Relaxed structures from a DFT study of Fe on Ga's site at the threading mixed (a+c) dislocation in GaN (P63mc)

They can include metastable forms and reference structures, such as a clean host or a free molecule. Learned potentials proposed many of the starting structures, and made any amorphous part.

The defect in the dipole's cell (FeGa335N336, net moment 5 μB), relaxed in r2SCAN:
672
Lattice="19.2073 -19.3712 2.4399 18.9034 19.3712 -3.2153 0 0 10.3674" pbc="T T T"
N 16.953 11.996 -1.87
N 21.71 9.215 -1.774
N 20.169 11.985 -1.759
N 23.336 11.995 -1.793
N 15.478 14.845 -1.817
N 18.727 14.769 -1.663
Ga 13.677 10.167 -1.554
N 21.921 14.763 -1.638
Ga 28.042 7.451 -1.495
N 17.452 17.572 -1.45
Ga 26.45 10.163 -1.367
N 20.629 17.536 -1.436
Ga 16.893 10.12 -1.277
Ga 15.338 12.949 -1.322
Ga 24.913 7.425 -1.194
Ga 23.299 10.159 -1.177
Ga 24.938 12.916 -1.185
Ga 26.623 4.718 -1.115
Ga 18.548 7.351 -1.139
Ga 21.758 7.388 -1.082
Ga 20.115 10.134 -1.149
Ga 18.573 12.899 -1.131
Ga 21.774 12.907 -1.091
Ga 17.154 15.7 -1.006
Ga 20.338 4.613 -0.908
Ga 23.514 4.647 -0.932
Ga 20.359 15.672 -0.942
Ga 28.589 2.095 -0.79
Ga 25.46 1.913 -0.686
Ga 19.083 18.453 -0.72
Ga 35.329 0.982 -0.643
Ga 32.192 1.278 -0.633
Ga 19.143 1.822 -0.618
Ga 22.303 1.865 -0.625
Ga 30.315 -0.511 -0.497
Ga 21.061 -0.927 -0.29
Ga 24.222 -0.89 -0.317
Ga 27.363 -0.809 -0.334
N 7.079 4.641 -0.282
N 32.535 4.79 -0.334
Ga 12.85 0.538 -0.125
Ga 34.154 3.799 -0.129
N 10.352 4.575 -0.113
N 8.861 7.397 -0.064
Ga 26.215 -3.633 0.025
Ga 9.881 0.84 0.03
Ga 3.565 0.919 0.046
Ga 6.731 0.911 0.037
N 31.31 -4.391 0.114
N 10.523 10.208 0.097
Ga 29.49 -3.556 0.24
N 12.118 7.325 0.218
Ga 16.794 -3.8 0.32
Ga 5.443 3.695 0.26
Ga 8.653 3.664 0.33
N 29.552 4.8 0.3
N 13.714 4.409 0.402
N 27.981 7.471 0.446
N 13.722 10.181 0.419
Ga 7.21 6.469 0.452
Ga 11.926 3.575 0.557
Ga 10.428 6.413 0.638
N 15.329 7.284 0.591
N 26.405 10.184 0.577
N 15.374 12.969 0.646
Ga 31.274 -6.288 0.722
N 12.202 -4.771 0.727
N 16.916 10.124 0.689
Ga 15.399 -6.587 0.836
Ga 31.183 4.079 0.762
N 26.595 4.69 0.828
N 18.566 7.331 0.824
N 24.892 7.418 0.752
N 20.115 10.135 0.809
N 23.278 10.167 0.773
N 18.572 12.917 0.829
N 24.894 12.946 0.764
N 10.641 -7.435 0.887
N 17.131 4.504 0.931
Ga 29.606 6.609 0.906
N 21.76 7.375 0.872
Ga 12.081 9.206 0.864
N 21.749 12.928 0.863
N 33.48 -1.652 0.987
N 23.525 4.622 1.02
Ga 13.672 6.289 1.016
N 17.133 15.726 0.955
N 20.323 15.704 1.015
Ga 13.844 -9.269 1.076
N 20.365 4.581 1.052
Ga 28.017 9.276 1.068
Ga 13.694 12.057 1.068
N 7.549 -7.387 1.237
Ga 13.845 -4.064 1.188
Ga 33.128 -3.532 1.238
N 28.643 2.012 1.161
Ga 15.276 9.175 1.187
N 19.042 18.493 1.234
Ga 12.275 -6.584 1.337
N 9.224 -4.665 1.267
N 35.351 1.032 1.317
N 32.224 1.35 1.308
N 19.171 1.779 1.341
N 22.335 1.833 1.332
N 25.496 1.874 1.272
Ga 26.502 6.534 1.325
Ga 24.878 9.251 1.346
Ga 16.933 11.982 1.347
N 30.294 -0.535 1.428
N 16.014 1.634 1.356
Ga 28.195 3.841 1.429
Ga 16.952 6.4 1.405
Ga 18.509 9.2 1.404
Ga 23.339 11.993 1.441
Ga 15.45 14.8 1.394
Ga 10.69 -9.237 1.505
N 6.158 -4.607 1.494
Ga 23.372 6.48 1.525
Ga 21.716 9.226 1.457
Ga 20.156 11.977 1.467
N 11.201 -1.986 1.564
N 24.248 -0.926 1.638
N 27.377 -0.855 1.616
Ga 15.613 3.506 1.593
Ga 20.19 6.451 1.552
Ga 18.702 14.745 1.559
Ga 21.902 14.747 1.591
N 8.057 -1.85 1.682
N 14.765 -1.367 1.707
N 17.907 -1.06 1.727
N 21.086 -0.967 1.667
Ga 35.142 -0.852 1.73
Ga 18.814 3.651 1.749
Ga 25.138 3.734 1.69
Ga 9.162 -6.503 1.781
Ga 10.829 -3.823 1.85
N 4.894 -1.832 1.756
N 12.834 0.568 1.805
Ga 22 3.698 1.774
N 34.144 3.872 1.809
Ga 17.43 17.535 1.774
Ga 20.601 17.513 1.791
N 23.036 -3.713 1.948
Ga 32.114 -0.577 1.87
N 19.877 -3.751 2.024
N 26.245 -3.674 1.987
N 3.592 0.943 2.001
N 6.756 0.939 1.991
N 9.897 0.881 1.982
Ga 27.154 1.032 1.991
Ga 30.345 1.457 2.02
N 23.069 -14.724 2.12
Ga 7.764 -3.708 2.133
Ga 17.673 0.827 2.108
Ga 20.809 0.909 2.083
Ga 23.971 0.949 2.052
Ga 33.843 2.018 2.111
N 19.899 -14.719 2.186
N 21.625 -6.487 2.191
N 24.819 -6.459 2.173
N 29.513 -3.563 2.187
N 5.469 3.719 2.218
N 21.63 -11.979 2.268
N 24.828 -11.968 2.25
N 23.271 -9.225 2.261
N 26.488 -9.197 2.319
N 28.058 -6.399 2.323
N 16.773 -3.883 2.257
Ga 4.628 -3.692 2.251
Ga 14.655 0.575 2.252
N 8.685 3.699 2.292
N 16.778 -14.652 2.377
N 18.474 -11.966 2.43
N 20.094 -9.246 2.36
N 18.475 -6.538 2.375
Ga 19.559 -1.885 2.443
Ga 22.721 -1.841 2.388
Ga 25.885 -1.792 2.382
Ga 29.049 -1.67 2.353
Ga 12.88 -1.402 2.407
Ga 9.705 -1.004 2.385
Ga 6.519 -0.931 2.448
N 7.233 6.488 2.412
Ga 19.603 -18.45 2.516
Ga 16.394 -2.036 2.536
Ga 3.345 -0.924 2.484
N 11.96 3.596 2.515
N 16.937 -9.255 2.622
N 31.074 3.754 2.572
N 10.464 6.431 2.605
Ga 21.474 -15.684 2.719
N 31.341 -6.292 2.7
Ga 21.495 -4.623 2.692
Ga 24.672 -4.584 2.669
Ga 11.563 1.699 2.714
Ga 2.042 1.847 2.727
Ga 8.384 1.817 2.723
Ga 5.211 1.85 2.708
Ga 18.333 -15.674 2.828
N 15.328 -11.934 2.756
Ga 23.239 -7.371 2.845
N 15.34 -6.559 2.775
Ga 27.93 -4.497 2.795
N 29.548 6.534 2.845
N 12.117 9.199 2.837
Ga 20.061 -12.918 2.938
Ga 23.223 -12.908 2.85
Ga 21.698 -10.153 2.937
Ga 24.875 -10.126 2.911
Ga 26.444 -7.327 2.9
Ga 18.391 -4.683 2.861
Ga 7.099 4.614 2.939
Ga 32.68 4.693 2.88
Ga 28.085 -10.112 3.035
N 13.785 -9.238 3.016
Ga 20.09 -7.41 2.953
N 13.727 -3.78 3.005
N 13.735 6.299 2.994
N 27.97 9.242 3.009
N 13.717 12.068 3.042
Ga 18.553 -10.161 3.119
Ga 29.679 -7.272 3.137
Ga 10.359 4.532 3.099
Ga 16.936 -12.881 3.173
N 12.197 -11.89 3.213
Ga 16.969 -7.439 3.238
N 33.116 -3.53 3.192
Ga 8.851 7.38 3.152
N 15.307 9.173 3.159
N 12.213 -6.527 3.277
Ga 15.318 -4.721 3.332
N 26.449 6.488 3.269
N 24.851 9.233 3.292
Ga 10.489 10.196 3.309
N 16.953 11.996 3.314
N 10.634 -9.204 3.446
Ga 31.36 -4.424 3.351
N 28.107 3.751 3.367
N 16.979 6.379 3.372
Ga 12.08 7.3 3.428
N 18.524 9.196 3.365
N 21.71 9.215 3.41
N 20.169 11.985 3.425
N 23.336 11.995 3.391
N 15.477 14.846 3.367
Ga 15.413 -10.142 3.451
N 15.541 3.52 3.528
Ga 29.716 4.741 3.549
N 20.18 6.427 3.509
N 23.339 6.448 3.476
N 18.727 14.768 3.521
N 21.921 14.762 3.545
Ga 13.824 -12.795 3.612
N 25.074 3.68 3.638
Ga 13.757 4.419 3.64
Ga 13.677 10.167 3.629
Ga 13.839 -7.444 3.674
N 9.103 -6.462 3.724
N 35.108 -0.816 3.682
N 18.77 3.621 3.707
N 21.95 3.655 3.729
Ga 28.045 7.448 3.688
N 20.629 17.536 3.748
N 17.453 17.57 3.733
N 10.735 -3.739 3.785
N 32.084 -0.563 3.806
Ga 15.295 7.291 3.801
Ga 26.451 10.162 3.817
Ga 12.264 -10.103 3.877
Ga 16.893 10.12 3.907
Ga 15.338 12.95 3.862
Ga 12.35 -4.727 3.973
N 20.755 0.86 4.037
N 23.907 0.895 4.007
N 27.084 0.973 3.95
N 30.277 1.342 3.957
Ga 18.548 7.351 4.044
Ga 24.914 7.425 3.989
Ga 20.115 10.133 4.035
Ga 23.299 10.159 4.007
Ga 24.938 12.915 3.999
Ga 10.707 -7.414 4.131
N 7.699 -3.66 4.079
N 17.624 0.788 4.058
N 33.838 2.09 4.058
Ga 17.085 4.556 4.144
Ga 26.622 4.718 4.071
Ga 21.758 7.388 4.102
Ga 18.573 12.899 4.053
Ga 21.774 12.907 4.093
N 4.578 -3.653 4.203
Ga 33.465 -1.724 4.207
N 14.618 0.548 4.185
Ga 17.154 15.699 4.178
Ga 20.359 15.672 4.242
N 22.669 -1.892 4.342
N 25.835 -1.848 4.337
N 28.972 -1.764 4.308
N 12.825 -1.327 4.343
N 9.646 -0.952 4.344
Ga 20.337 4.613 4.276
Ga 23.513 4.647 4.253
N 19.508 -1.939 4.398
N 3.296 -0.883 4.438
N 6.462 -0.885 4.404
Ga 28.588 2.089 4.393
N 19.627 -18.42 4.472
Ga 7.575 -7.386 4.478
Ga 9.253 -4.69 4.511
N 16.391 -2.114 4.487
Ga 35.332 0.974 4.543
Ga 32.19 1.276 4.548
Ga 25.46 1.912 4.496
Ga 19.082 18.453 4.464
N 21.445 -4.663 4.645
N 24.644 -4.619 4.629
Ga 15.989 1.711 4.578
Ga 19.143 1.822 4.565
Ga 22.303 1.865 4.558
N 21.495 -15.66 4.672
Ga 6.151 -4.623 4.73
Ga 30.315 -0.519 4.681
N 11.501 1.782 4.673
N 1.996 1.888 4.681
N 5.167 1.89 4.663
N 8.345 1.865 4.68
N 18.345 -15.641 4.777
N 23.233 -12.891 4.804
N 23.22 -7.386 4.8
N 18.315 -4.74 4.806
N 27.919 -4.549 4.766
Ga 11.149 -2.072 4.797
N 32.588 4.791 4.813
N 20.057 -12.9 4.887
N 21.684 -10.15 4.888
N 24.881 -10.122 4.868
N 20.047 -7.428 4.9
N 26.448 -7.343 4.864
Ga 8.025 -1.883 4.908
Ga 14.736 -1.285 4.944
Ga 17.886 -0.998 4.949
Ga 21.061 -0.927 4.894
Ga 24.222 -0.89 4.867
Ga 27.362 -0.81 4.85
N 7.08 4.641 4.901
N 28.11 -10.112 5.001
Ga 4.865 -1.854 4.984
Ga 34.192 3.78 5.043
N 16.911 -12.855 5.114
N 18.519 -10.159 5.063
N 29.715 -7.288 5.11
Ga 12.85 0.538 5.059
N 10.353 4.575 5.071
N 8.862 7.397 5.119
Ga 18.089 -17.504 5.233
N 16.902 -7.468 5.18
Ga 23.012 -3.678 5.175
Ga 26.215 -3.633 5.209
Ga 9.881 0.84 5.214
Ga 3.566 0.919 5.23
Ga 6.731 0.911 5.22
Ga 23.106 -14.752 5.349
N 15.202 -4.811 5.269
N 31.309 -4.391 5.298
Ga 19.864 -3.711 5.257
N 10.523 10.208 5.281
Ga 19.954 -14.755 5.419
N 15.359 -10.155 5.392
Ga 21.625 -6.462 5.423
Ga 24.802 -6.432 5.399
Ga 29.488 -3.556 5.423
Ga 5.444 3.695 5.444
N 12.119 7.325 5.402
N 13.765 -12.834 5.55
Ga 21.661 -11.99 5.501
Ga 24.839 -11.978 5.476
Ga 23.277 -9.215 5.491
Ga 26.474 -9.192 5.541
Ga 28.022 -6.379 5.541
Ga 16.794 -3.8 5.504
Ga 8.654 3.664 5.513
N 29.597 4.779 5.491
Ga 16.862 -14.703 5.612
Ga 20.121 -9.237 5.597
N 13.765 -7.478 5.614
Ga 18.497 -6.509 5.616
N 13.714 4.41 5.586
Ga 7.211 6.469 5.636
N 27.989 7.463 5.628
N 13.722 10.181 5.602
Ga 18.528 -11.985 5.669
Ga 11.926 3.575 5.741
N 12.202 -10.134 5.817
Ga 10.428 6.413 5.822
N 15.329 7.284 5.774
N 26.408 10.181 5.761
N 15.374 12.97 5.83
Ga 16.986 -9.265 5.863
Ga 31.274 -6.288 5.905
N 12.202 -4.771 5.911
Ga 31.25 4.083 5.945
N 24.896 7.416 5.936
N 16.917 10.124 5.872
N 24.895 12.945 5.948
Ga 15.405 -11.967 5.998
Ga 15.399 -6.587 6.02
N 26.609 4.687 6.012
N 18.566 7.331 6.008
Ga 12.082 9.206 6.048
N 20.115 10.135 5.993
N 23.279 10.166 5.957
N 18.572 12.917 6.013
N 21.75 12.928 6.047
N 10.641 -7.436 6.071
N 17.132 4.504 6.114
Ga 29.616 6.598 6.083
N 21.762 7.374 6.056
N 17.132 15.728 6.139
N 33.481 -1.65 6.171
N 20.366 4.581 6.236
N 23.53 4.621 6.204
Ga 13.673 6.289 6.2
N 20.323 15.704 6.198
Ga 13.844 -9.268 6.26
N 28.636 2.003 6.344
Ga 28.021 9.271 6.25
Ga 13.694 12.057 6.252
N 7.549 -7.388 6.421
Ga 13.845 -4.064 6.372
Ga 33.127 -3.531 6.421
Ga 15.276 9.175 6.371
N 19.042 18.494 6.418
Ga 12.273 -11.929 6.458
Ga 12.275 -6.584 6.521
N 9.224 -4.666 6.451
N 35.348 1.025 6.502
N 32.21 1.364 6.49
N 16.014 1.634 6.54
N 19.171 1.779 6.525
N 22.335 1.833 6.515
N 25.494 1.873 6.455
Ga 26.507 6.531 6.508
Ga 24.88 9.249 6.529
Ga 16.933 11.983 6.531
N 30.296 -0.546 6.609
Ga 28.215 3.837 6.608
Ga 16.953 6.4 6.589
Ga 18.51 9.2 6.587
Ga 21.717 9.226 6.64
Ga 23.339 11.992 6.624
Ga 15.449 14.801 6.578
Ga 10.692 -9.239 6.689
N 6.158 -4.608 6.678
N 11.201 -1.986 6.748
Ga 20.191 6.451 6.735
Ga 23.374 6.48 6.708
Ga 20.156 11.977 6.651
Ga 18.702 14.746 6.742
N 24.248 -0.926 6.822
N 27.378 -0.856 6.801
Ga 15.613 3.506 6.777
Ga 21.902 14.747 6.774
N 4.894 -1.832 6.94
N 8.057 -1.85 6.866
N 14.765 -1.367 6.891
N 17.907 -1.06 6.911
N 21.086 -0.967 6.851
Ga 35.143 -0.855 6.917
Ga 18.815 3.651 6.932
Ga 25.145 3.734 6.873
Ga 9.163 -6.504 6.965
Ga 10.829 -3.823 7.034
N 12.834 0.568 6.989
Ga 22.002 3.698 6.958
N 34.166 3.855 6.957
Ga 17.428 17.537 6.958
Ga 20.6 17.513 6.974
N 23.036 -3.713 7.132
Ga 32.117 -0.576 7.054
N 18.042 -17.456 7.187
N 19.877 -3.751 7.208
N 26.244 -3.675 7.171
N 3.592 0.943 7.185
N 6.756 0.939 7.175
N 9.897 0.881 7.166
Ga 23.97 0.95 7.235
Ga 27.147 1.031 7.176
Ga 30.323 1.423 7.189
N 23.071 -14.724 7.303
Ga 7.765 -3.709 7.317
Ga 17.673 0.827 7.292
Ga 20.809 0.909 7.267
Ga 33.838 2.023 7.293
N 19.905 -14.719 7.368
N 24.829 -11.968 7.434
N 23.271 -9.224 7.445
N 21.625 -6.487 7.375
N 24.819 -6.459 7.356
N 16.773 -3.883 7.441
Ga 4.628 -3.692 7.435
N 29.512 -3.565 7.371
Ga 14.655 0.575 7.436
N 5.47 3.72 7.402
N 21.632 -11.979 7.452
N 20.095 -9.245 7.544
N 26.488 -9.198 7.503
N 28.058 -6.4 7.507
Ga 29.048 -1.675 7.539
N 8.685 3.699 7.476
N 16.796 -14.648 7.551
N 18.478 -11.965 7.613
N 18.476 -6.537 7.559
Ga 19.559 -1.885 7.627
Ga 22.721 -1.841 7.572
Ga 25.884 -1.793 7.566
Ga 12.879 -1.402 7.591
Ga 9.705 -1.004 7.568
Ga 6.519 -0.931 7.632
N 7.233 6.488 7.596
Ga 19.604 -18.451 7.7
Ga 16.394 -2.036 7.719
Ga 3.345 -0.924 7.668
N 11.96 3.596 7.699
N 16.939 -9.253 7.805
N 31.088 3.791 7.767
N 10.464 6.431 7.789
Ga 21.478 -15.684 7.903
N 15.341 -11.93 7.94
N 31.341 -6.292 7.884
Ga 21.495 -4.623 7.876
Ga 24.672 -4.584 7.853
Ga 11.563 1.699 7.898
Ga 2.042 1.847 7.91
Ga 8.384 1.817 7.907
Ga 5.211 1.85 7.891
Ga 18.342 -15.674 8.013
Ga 23.224 -12.908 8.034
Ga 23.239 -7.371 8.029
N 15.34 -6.559 7.959
Ga 18.391 -4.683 8.045
Ga 27.929 -4.498 7.979
N 29.544 6.542 8.022
N 12.117 9.199 8.021
Ga 20.064 -12.918 8.122
Ga 21.698 -10.153 8.121
Ga 24.876 -10.126 8.094
Ga 20.091 -7.409 8.136
Ga 26.444 -7.327 8.084
Ga 7.099 4.614 8.123
Fe 32.708 4.678 8.085
Ga 28.085 -10.113 8.218
N 13.787 -9.239 8.201
N 13.727 -3.78 8.189
N 13.735 6.299 8.178
N 27.969 9.244 8.192
N 13.717 12.068 8.226
Ga 18.554 -10.161 8.302
Ga 29.679 -7.272 8.32
Ga 10.359 4.532 8.283
Ga 8.851 7.38 8.336
N 15.307 9.173 8.343
Ga 16.942 -12.883 8.359
N 12.206 -11.895 8.396
Ga 16.97 -7.438 8.421
N 33.115 -3.528 8.376
N 12.213 -6.528 8.46
Ga 15.318 -4.721 8.515
Ga 31.36 -4.424 8.535
N 28.108 3.75 8.545
N 26.449 6.488 8.452
N 18.524 9.195 8.549
N 24.851 9.232 8.476
Ga 10.489 10.196 8.492
Ga 15.416 -10.14 8.636
N 10.637 -9.208 8.63
N 16.979 6.379 8.555
Ga 12.08 7.3 8.612
N 15.541 3.52 8.712
Ga 29.704 4.762 8.735
N 20.18 6.427 8.693
N 23.339 6.447 8.659
Ga 13.839 -12.798 8.787
N 25.075 3.68 8.82
Ga 13.757 4.419 8.824
Ga 13.839 -7.445 8.858
N 9.104 -6.464 8.908
N 35.107 -0.812 8.869
N 18.77 3.621 8.89
N 21.95 3.655 8.912
N 10.735 -3.74 8.969
N 32.083 -0.559 8.988
Ga 15.295 7.291 8.985
Ga 12.267 -10.108 9.062
N 27.086 0.976 9.136
N 30.281 1.355 9.131
Ga 12.35 -4.728 9.156
N 17.624 0.788 9.242
N 20.755 0.86 9.22
N 23.908 0.896 9.191
N 33.833 2.103 9.245
Ga 10.707 -7.417 9.315
N 7.699 -3.66 9.263
Ga 17.085 4.556 9.327
N 4.578 -3.653 9.386
Ga 33.463 -1.722 9.392
N 14.618 0.548 9.369
N 22.669 -1.892 9.526
N 25.835 -1.848 9.521
N 28.975 -1.759 9.492
N 12.825 -1.327 9.527
N 9.646 -0.953 9.528
N 19.508 -1.939 9.582
N 3.296 -0.883 9.622
N 6.462 -0.885 9.588
N 19.626 -18.42 9.656
Ga 7.576 -7.388 9.662
Ga 9.253 -4.691 9.694
N 16.391 -2.114 9.67
N 21.445 -4.663 9.828
N 24.644 -4.619 9.813
Ga 15.989 1.711 9.762
N 5.167 1.89 9.846
N 21.496 -15.66 9.856
Ga 6.151 -4.623 9.913
N 27.92 -4.547 9.95
N 11.5 1.782 9.856
N 1.995 1.888 9.864
N 8.345 1.865 9.864
N 18.349 -15.64 9.962
N 23.233 -12.891 9.988
N 23.22 -7.386 9.983
N 26.448 -7.343 10.048
N 18.315 -4.74 9.99
Ga 11.149 -2.072 9.981
N 20.057 -12.9 10.071
N 21.684 -10.15 10.072
N 24.882 -10.122 10.052
N 20.046 -7.428 10.084
Ga 8.025 -1.884 10.092
Ga 14.736 -1.285 10.128
Ga 17.886 -0.998 10.132
N 18.519 -10.16 10.247
N 28.11 -10.112 10.184
Ga 4.865 -1.854 10.168
N 16.91 -12.859 10.3
N 29.715 -7.288 10.294
Ga 18.086 -17.503 10.415
N 16.902 -7.469 10.364
Ga 19.864 -3.711 10.44
Ga 23.012 -3.678 10.359
Ga 23.106 -14.752 10.533
N 15.202 -4.812 10.453
Ga 19.955 -14.755 10.604
N 15.36 -10.156 10.578
Ga 21.625 -6.462 10.607
Ga 24.802 -6.432 10.583
N 13.756 -12.827 10.723
Ga 21.661 -11.99 10.685
Ga 24.839 -11.977 10.66
Ga 23.277 -9.215 10.674
Ga 26.475 -9.192 10.725
Ga 28.023 -6.379 10.725
Ga 16.856 -14.708 10.798
Ga 20.121 -9.238 10.78
N 13.766 -7.478 10.798
Ga 18.497 -6.509 10.8
Ga 18.526 -11.986 10.852
N 12.2 -10.132 11.002
Ga 16.987 -9.265 11.047
Ga 15.399 -11.973 11.181
Ga 12.273 -11.93 11.639
N 18.041 -17.455 12.369
